Relaxed structures from a DFT study of gaseous AlMe2(NH2); name: amidodimethylaluminium

They can include metastable forms and fragments. An ion may have rearranged or come apart. Learned potentials proposed many of the starting structures.

The cation of AlMe2(NH2) (1 Al, 2 C, 8 H and 1 N atoms, charge +1, doublet), relaxed in ωB97X-D3(BJ):
12
pbc="F F F"
Al -0.119 -0.058 0.03
C 0.118 -1.967 -0.013
H -0.826 -2.465 0.22
H 0.448 -2.305 -1
H 0.867 -2.294 0.713
C -1.398 1.351 0.311
H -1.497 1.985 -0.575
H -2.379 0.926 0.536
H -1.105 1.995 1.145
N 1.613 0.774 -0.374
H 2.323 1.037 0.315
H 1.954 1.02 -1.307

The anion of AlMe2(NH2) (1 Al, 2 C, 8 H and 1 N atoms, charge -1, doublet), relaxed in ωB97X-D3(BJ):
12
pbc="F F F"
Al 0.324 0.15 0.427
C 0.045 -1.822 0.266
H -0.656 -2.201 1.018
H -0.37 -2.053 -0.727
H 0.978 -2.385 0.374
C -1.335 1.249 0.245
H -1.138 2.323 0.343
H -1.777 1.082 -0.75
H -2.09 0.984 0.994
N 1.64 0.729 -0.734
H 2.519 0.227 -0.726
H 1.861 1.717 -0.729
